Relaxed point defects in SrGeSe2 (P21/c)

Each is one defect in a periodic cell, named by the atoms that it adds and removes. Nearby atoms may have rearranged, and its site needn't be the most stable one. Unless it was free, the lattice is the bulk crystal's, which may come from another functional.

Sr in place of one Se atom (Ge16Se31Sr17, charge +2), loosely relaxed in r2SCAN+rVV10:
64
Lattice="-12.2896 0 -0.2002 -6.1448 -12.0134 -0.1001 -6.1576 0 12.0636" pbc="T T T"
Ge -16.287 -10.392 -0.159
Se -10.62 -1.536 -0.056
Sr -10.748 -4.582 -0.044
Sr -4.565 -4.573 0.04
Ge -8.215 -1.841 0.031
Se -4.269 -1.553 -0.015
Se -13.82 -4.359 0.178
Se -7.696 -4.348 0.313
Se -10.85 -10.37 2.267
Se -16.892 -10.336 2.374
Se -14.135 -7.461 2.72
Sr -7.725 -10.523 2.751
Se -8.026 -7.417 2.782
Ge -14.119 -4.437 2.788
Sr -13.924 -10.486 2.932
Ge -16.664 -7.575 2.861
Ge -7.972 -4.503 2.935
Ge -10.553 -7.41 2.953
Se -10.488 -4.528 2.989
Sr -10.764 -1.427 3.002
Se -4.333 -4.521 3.072
Sr -4.595 -1.459 3.066
Se -13.845 -1.629 3.225
Se -7.702 -1.612 3.292
Se -16.936 -7.656 5.449
Se -20.417 -10.464 5.476
Se -10.799 -7.625 5.502
Sr -13.895 -7.426 5.753
Sr -7.747 -7.418 5.813
Ge -14.135 -1.535 5.782
Se -14.26 -10.49 5.861
Ge -16.761 -10.44 5.948
Ge -10.642 -10.418 5.906
Sr -16.941 -4.529 5.914
Ge -7.981 -1.568 5.878
Sr -10.804 -4.536 6.024
Se -10.506 -1.474 5.993
Se -4.358 -1.474 6.096
Se -13.897 -4.34 6.258
Se -7.753 -4.329 6.31
Sr -20.128 -10.556 8.323
Se -10.831 -10.363 8.474
Se -17.018 -10.41 8.634
Se -20.212 -7.55 8.708
Sr -13.883 -10.579 8.812
Se -14.141 -7.456 8.79
Ge -14.144 -4.645 8.794
Ge -16.683 -7.552 8.9
Ge -7.941 -4.465 8.892
Sr -16.838 -1.451 8.948
Ge -10.456 -7.558 9.033
Se -16.652 -4.57 8.964
Sr -10.693 -1.588 8.986
Se -10.458 -4.609 9.052
Se -7.638 -1.691 9.378
Se -13.783 -1.455 9.531
Se -16.855 -7.67 11.511
Sr -18.706 -11.508 11.575
Se -10.69 -7.692 11.611
Se -13.729 -10.416 11.843
Sr -20.008 -7.417 11.753
Sr -13.763 -7.397 11.815
Ge -16.151 -10.174 11.882
Ge -7.887 -1.671 11.944

Sr in place of one Se atom (Ge16Se31Sr17, charge +4), relaxed in r2SCAN+rVV10:
64
Lattice="-12.2896 0 -0.2002 -6.1448 -12.0134 -0.1001 -6.1576 0 12.0636" pbc="T T T"
Ge -10.507 -10.187 -0.135
Ge -17.621 -10.349 -0.049
Se -10.199 -1.321 0.034
Sr -10.595 -4.398 0.097
Ge -7.712 -1.645 0.124
Ge -1.654 -1.624 0.097
Sr -4.471 -4.521 0.203
Se -4.13 -1.481 0.179
Se -13.707 -4.173 0.388
Se -7.559 -4.187 0.457
Se -10.993 -10.281 2.328
Se -17.178 -10.318 2.365
Se -14.22 -7.6 2.358
Sr -7.962 -10.573 2.585
Sr -14.028 -10.615 2.741
Ge -16.697 -7.421 2.723
Se -8.034 -7.409 2.756
Ge -10.537 -7.377 2.941
Ge -14.087 -4.382 2.939
Se -10.468 -4.491 3.141
Ge -7.962 -4.425 3.085
Sr -4.757 -1.453 3.138
Sr -10.875 -1.435 3.139
Se -4.303 -4.555 3.205
Se -13.969 -1.733 3.307
Se -7.831 -1.645 3.523
Se -16.894 -7.608 5.346
Se -8.363 -10.386 5.425
Se -10.789 -7.606 5.545
Sr -13.856 -7.307 5.455
Se -14.157 -10.367 5.675
Ge -10.754 -10.323 5.812
Ge -14.35 -1.703 5.798
Ge -16.566 -10.156 5.946
Sr -7.739 -7.465 5.865
Sr -16.954 -4.583 6.054
Ge -8.083 -1.565 6.062
Se -4.52 -1.559 6.141
Sr -10.775 -4.543 6.246
Se -10.647 -1.472 6.21
Se -13.899 -4.28 6.295
Se -7.728 -4.283 6.489
Sr -19.09 -11.415 7.358
Se -10.692 -10.548 8.469
Sr -13.696 -10.593 8.634
Se -16.642 -10.259 8.611
Se -14.036 -7.405 8.645
Se -20.064 -8.451 8.743
Ge -14.039 -4.679 8.849
Ge -10.289 -7.973 8.881
Ge -16.586 -7.574 8.885
Ge -7.818 -4.347 9.05
Sr -16.716 -1.592 8.983
Se -16.517 -4.587 9.105
Se -10.271 -4.653 9.268
Sr -10.519 -1.578 9.289
Se -7.49 -1.768 9.571
Se -13.64 -1.386 9.629
Sr -21.044 -10.712 10.575
Sr -19.862 -6.949 11.368
Se -10.587 -7.916 11.538
Se -16.829 -7.582 11.51
Se -14.003 -10.33 11.672
Sr -13.753 -7.279 11.734

Sr in place of one Se atom (Ge16Se31Sr17, charge -2), loosely relaxed in r2SCAN+rVV10:
64
Lattice="-12.2896 0 -0.2002 -6.1448 -12.0134 -0.1001 -6.1576 0 12.0636" pbc="T T T"
Ge -10.441 -10.432 -0.136
Sr -10.617 -4.678 -0.065
Ge -7.78 -1.631 -0.125
Ge -16.59 -10.95 0.016
Se -10.617 -7.762 -0.049
Se -13.68 -4.522 0.015
Se -4.293 -1.561 0.044
Sr -4.447 -4.674 0.121
Se -10.324 -1.646 0.054
Se -7.573 -4.427 0.511
Sr -16.742 -8.403 2.233
Se -13.804 -7.613 2.564
Ge -13.562 -4.814 2.566
Sr -13.661 -10.699 2.707
Se -10.7 -10.477 2.707
Ge -10.601 -7.801 2.667
Se -7.959 -7.768 2.718
Sr -7.736 -10.742 2.819
Se -10.915 -4.697 2.925
Ge -5.779 -5.778 2.999
Sr -10.667 -1.636 3.049
Ge -8.019 -4.437 3.093
Sr -4.501 -1.444 3.13
Se -3.896 -4.29 3.152
Se -13.715 -1.666 3.301
Se -7.574 -1.747 3.437
Se -17.109 -7.208 4.959
Sr -13.954 -7.414 5.638
Se -20.359 -10.512 5.656
Se -14.366 -10.434 5.655
Sr -7.814 -7.461 5.75
Se -10.832 -7.665 5.774
Ge -14.089 -1.472 5.827
Ge -10.608 -10.344 5.946
Sr -16.932 -4.379 5.948
Sr -10.799 -4.612 6.012
Se -10.501 -1.583 6.035
Ge -8.026 -1.627 6.01
Ge -16.745 -9.712 6.173
Se -4.317 -1.395 6.176
Se -13.876 -4.359 6.315
Se -7.747 -4.351 6.384
Ge -16.633 -8.102 8.26
Se -10.783 -10.393 8.586
Se -20.322 -7.566 8.585
Sr -20.013 -10.636 8.682
Sr -13.878 -10.615 8.694
Se -14.184 -7.595 8.691
Ge -10.567 -7.744 8.842
Ge -14.17 -4.548 8.842
Ge -8.008 -4.574 8.967
Se -16.647 -4.467 8.963
Se -16.933 -10.527 9.125
Se -10.499 -4.598 9.08
Sr -10.715 -1.582 9.08
Sr -16.845 -1.423 9.092
Se -13.788 -1.711 9.377
Se -7.655 -1.679 9.401
Se -10.659 -7.741 11.587
Sr -19.837 -7.602 11.585
Se -20.205 -10.689 11.787
Se -14.046 -10.607 11.81
Sr -13.733 -7.497 11.752
Ge -7.952 -1.511 11.954

Sr in place of one Se atom (Ge16Se31Sr17, charge +3, atomic moments summing to 0.4 μB), relaxed in r2SCAN+rVV10:
64
Lattice="-12.2896 0 -0.2002 -6.1448 -12.0134 -0.1001 -6.1576 0 12.0636" pbc="T T T"
Ge -16.16 -10.231 -0.07
Se -10.619 -1.536 -0.06
Sr -10.758 -4.556 -0.047
Ge -8.208 -1.768 0.024
Se -4.277 -1.58 -0.033
Sr -4.577 -4.579 0.055
Se -13.843 -4.292 0.213
Se -7.707 -4.229 0.346
Se -10.846 -10.407 2.177
Se -16.858 -10.336 2.338
Sr -7.717 -10.519 2.707
Se -14.137 -7.495 2.674
Se -8.021 -7.394 2.773
Ge -14.125 -4.404 2.829
Ge -16.66 -7.496 2.869
Sr -13.866 -10.504 2.979
Ge -10.539 -7.356 2.96
Se -10.486 -4.536 2.998
Ge -7.966 -4.431 2.98
Sr -10.781 -1.439 2.991
Se -4.343 -4.535 3.079
Sr -4.61 -1.466 3.075
Se -13.861 -1.645 3.242
Se -7.714 -1.62 3.359
Se -20.498 -10.47 5.394
Se -16.945 -7.649 5.442
Se -10.806 -7.624 5.511
Sr -13.906 -7.417 5.718
Sr -7.753 -7.434 5.818
Ge -14.185 -1.528 5.79
Se -14.295 -10.489 5.877
Ge -10.701 -10.432 5.897
Sr -16.959 -4.536 5.921
Ge -8.011 -1.587 5.924
Ge -16.78 -10.459 5.977
Sr -10.818 -4.551 6.038
Se -10.542 -1.476 5.988
Se -4.399 -1.477 6.101
Se -13.91 -4.338 6.267
Se -7.766 -4.337 6.354
Sr -20.103 -10.656 8.206
Se -10.83 -10.415 8.478
Se -17.016 -10.448 8.646
Se -20.204 -7.686 8.72
Sr -13.886 -10.615 8.803
Se -14.141 -7.459 8.773
Ge -14.145 -4.7 8.785
Ge -16.685 -7.542 8.882
Ge -7.942 -4.475 8.919
Ge -10.425 -7.644 9.001
Se -16.654 -4.624 8.971
Sr -10.726 -1.643 8.976
Sr -16.851 -1.503 8.958
Se -10.452 -4.676 9.078
Se -7.67 -1.744 9.41
Se -13.802 -1.442 9.574
Sr -18.628 -11.42 11.491
Se -16.836 -7.685 11.497
Se -10.674 -7.728 11.641
Sr -19.966 -7.29 11.715
Se -13.653 -10.332 11.815
Ge -16.045 -10.173 11.825
Sr -13.763 -7.313 11.811
Ge -7.877 -1.673 11.964

Sr in place of one Se atom (Ge16Se31Sr17, charge -1, atomic moments summing to 0.4 μB), relaxed in r2SCAN+rVV10:
64
Lattice="-12.2896 0 -0.2002 -6.1448 -12.0134 -0.1001 -6.1576 0 12.0636" pbc="T T T"
Sr -10.614 -4.677 -0.052
Ge -7.718 -1.74 -0.108
Se -10.638 -7.766 -0.046
Se -13.647 -4.536 0.031
Se -10.33 -1.587 0.06
Se -4.325 -1.536 0.064
Ge -16.513 -11.031 0.168
Sr -4.421 -4.643 0.16
Se -7.566 -4.425 0.521
Sr -16.778 -8.412 2.225
Se -13.836 -7.63 2.507
Ge -13.501 -4.904 2.548
Ge -10.532 -7.816 2.649
Sr -13.598 -10.692 2.688
Se -7.907 -7.706 2.656
Sr -7.724 -10.672 2.858
Se -10.666 -10.434 2.882
Se -10.857 -4.674 2.95
Se -16.077 -4.232 3.004
Ge -5.658 -5.732 3.081
Ge -7.974 -4.469 3.107
Sr -10.662 -1.652 3.1
Sr -4.48 -1.416 3.148
Se -13.689 -1.586 3.349
Se -7.575 -1.769 3.444
Se -17.017 -7.195 4.997
Se -14.295 -10.368 5.572
Ge -16.757 -9.798 5.587
Sr -13.85 -7.352 5.564
Se -20.314 -10.444 5.693
Se -10.777 -7.624 5.816
Sr -7.772 -7.4 5.75
Ge -14.072 -1.392 5.851
Ge -10.574 -10.258 6.015
Sr -16.904 -4.331 5.974
Ge -7.996 -1.639 6.021
Sr -10.789 -4.57 6.061
Se -10.479 -1.527 6.071
Se -4.301 -1.343 6.184
Se -13.863 -4.333 6.373
Se -7.734 -4.31 6.415
Ge -16.9 -8.375 7.95
Se -14.509 -7.675 8.528
Sr -13.936 -10.661 8.623
Se -20.377 -7.582 8.587
Sr -20.054 -10.676 8.686
Se -10.825 -10.398 8.735
Ge -14.241 -4.697 8.84
Ge -10.602 -7.723 8.92
Ge -8.009 -4.59 9.003
Se -16.711 -4.506 8.978
Sr -16.867 -1.475 9.05
Se -10.496 -4.613 9.115
Sr -10.746 -1.616 9.106
Se -16.986 -10.588 9.237
Se -13.805 -1.804 9.429
Se -7.676 -1.695 9.429
Se -10.694 -7.66 11.607
Sr -19.861 -7.585 11.555
Sr -13.78 -7.502 11.594
Se -20.277 -10.682 11.773
Se -14.068 -10.606 11.79
Ge -16.613 -10.432 11.886
Ge -7.973 -1.469 11.96

Ge in place of one Se atom (Ge17Se31Sr16, charge -2), relaxed in r2SCAN+rVV10:
64
Lattice="-12.2896 0 -0.2002 -6.1448 -12.0134 -0.1001 -6.1576 0 12.0636" pbc="T T T"
Sr -10.744 -4.526 -0.087
Se -10.429 -1.46 -0.107
Sr -4.583 -4.537 0.024
Se -4.361 -1.413 -0.048
Ge -16.482 -10.576 0.146
Se -13.84 -4.395 0.139
Se -7.695 -4.406 0.241
Ge -16.93 -10.39 2.647
Sr -13.821 -10.511 2.736
Se -10.765 -10.344 2.671
Se -14.113 -7.446 2.727
Ge -14.147 -4.542 2.713
Sr -7.754 -10.541 2.823
Ge -16.691 -7.843 2.816
Se -8.021 -7.482 2.825
Ge -7.965 -4.527 2.817
Se -10.473 -4.532 2.938
Sr -10.712 -1.491 2.921
Ge -10.558 -7.692 2.951
Se -4.336 -4.422 3.027
Sr -4.551 -1.415 3.039
Se -13.801 -1.59 3.191
Se -7.634 -1.642 3.253
Ge -16.568 -10.498 5.201
Se -16.882 -7.595 5.442
Se -10.732 -7.633 5.573
Se -14.036 -10.556 5.742
Se -20.273 -10.53 5.681
Ge -14.106 -1.43 5.721
Sr -13.863 -7.474 5.76
Ge -7.921 -1.495 5.8
Sr -7.659 -7.473 5.853
Sr -16.88 -4.522 5.867
Se -10.451 -1.454 5.931
Ge -10.531 -10.395 5.955
Sr -10.745 -4.527 5.983
Se -4.344 -1.435 6.074
Se -13.843 -4.383 6.249
Se -7.7 -4.382 6.332
Se -10.796 -10.331 8.595
Sr -20.008 -10.531 8.713
Se -20.281 -7.476 8.711
Sr -13.895 -10.534 8.789
Se -14.174 -7.493 8.82
Ge -14.143 -4.494 8.801
Se -16.647 -4.475 8.915
Ge -7.977 -4.472 8.904
Sr -16.865 -1.424 8.929
Se -16.939 -10.389 8.977
Ge -16.704 -7.732 8.993
Se -10.481 -4.481 9.017
Sr -10.723 -1.449 8.978
Ge -10.525 -7.617 9.052
Se -13.809 -1.621 9.257
Se -7.667 -1.603 9.355
Se -16.872 -7.615 11.595
Se -10.727 -7.626 11.604
Se -20.07 -10.591 11.771
Se -14.126 -10.563 11.822
Ge -16.711 -10.431 11.795
Sr -19.992 -7.483 11.765
Ge -14.05 -1.518 11.828
Sr -13.806 -7.501 11.859
Ge -7.986 -1.418 11.916

Ge in place of one Se atom (Ge17Se31Sr16, charge -1, atomic moments summing to 0.5 μB), relaxed in r2SCAN+rVV10:
64
Lattice="-12.2896 0 -0.2002 -6.1448 -12.0134 -0.1001 -6.1576 0 12.0636" pbc="T T T"
Sr -10.754 -4.505 -0.1
Se -10.422 -1.411 -0.091
Sr -4.593 -4.524 -0.004
Se -4.367 -1.407 -0.047
Ge -16.454 -10.57 0.051
Se -13.851 -4.372 0.15
Se -7.709 -4.383 0.24
Ge -16.941 -10.39 2.626
Sr -13.786 -10.545 2.728
Se -10.769 -10.353 2.679
Se -14.085 -7.457 2.743
Ge -14.161 -4.475 2.717
Sr -7.787 -10.55 2.816
Se -8.021 -7.483 2.818
Ge -7.985 -4.506 2.812
Ge -16.514 -7.956 2.923
Se -10.493 -4.529 2.929
Sr -10.75 -1.514 2.935
Ge -10.545 -7.691 2.956
Se -4.365 -4.492 3.016
Sr -4.586 -1.455 3.03
Se -13.834 -1.614 3.183
Se -7.677 -1.635 3.256
Ge -16.552 -10.427 5.311
Se -16.858 -7.65 5.41
Se -10.722 -7.631 5.567
Se -20.254 -10.532 5.67
Se -14.045 -10.529 5.74
Ge -14.119 -1.464 5.731
Sr -13.807 -7.457 5.801
Sr -7.685 -7.464 5.847
Ge -7.948 -1.509 5.812
Ge -10.506 -10.406 5.95
Sr -16.884 -4.509 5.873
Se -10.472 -1.439 5.938
Sr -10.748 -4.515 5.98
Se -4.355 -1.438 6.067
Se -13.853 -4.375 6.247
Se -7.702 -4.375 6.326
Se -10.781 -10.331 8.598
Sr -20 -10.535 8.7
Se -20.286 -7.479 8.699
Sr -13.879 -10.537 8.797
Se -14.177 -7.492 8.828
Ge -14.152 -4.482 8.808
Se -16.657 -4.468 8.913
Ge -7.979 -4.471 8.903
Sr -16.87 -1.418 8.928
Se -16.927 -10.388 8.969
Ge -16.702 -7.725 9.002
Se -10.485 -4.486 9.005
Sr -10.728 -1.453 8.982
Ge -10.529 -7.615 9.061
Se -13.814 -1.628 9.261
Se -7.672 -1.611 9.354
Se -16.877 -7.605 11.576
Se -10.725 -7.628 11.622
Sr -19.991 -7.462 11.74
Se -20.082 -10.572 11.763
Se -14.12 -10.554 11.823
Ge -16.686 -10.438 11.779
Ge -14.035 -1.535 11.826
Sr -13.812 -7.486 11.853
Ge -7.991 -1.432 11.908
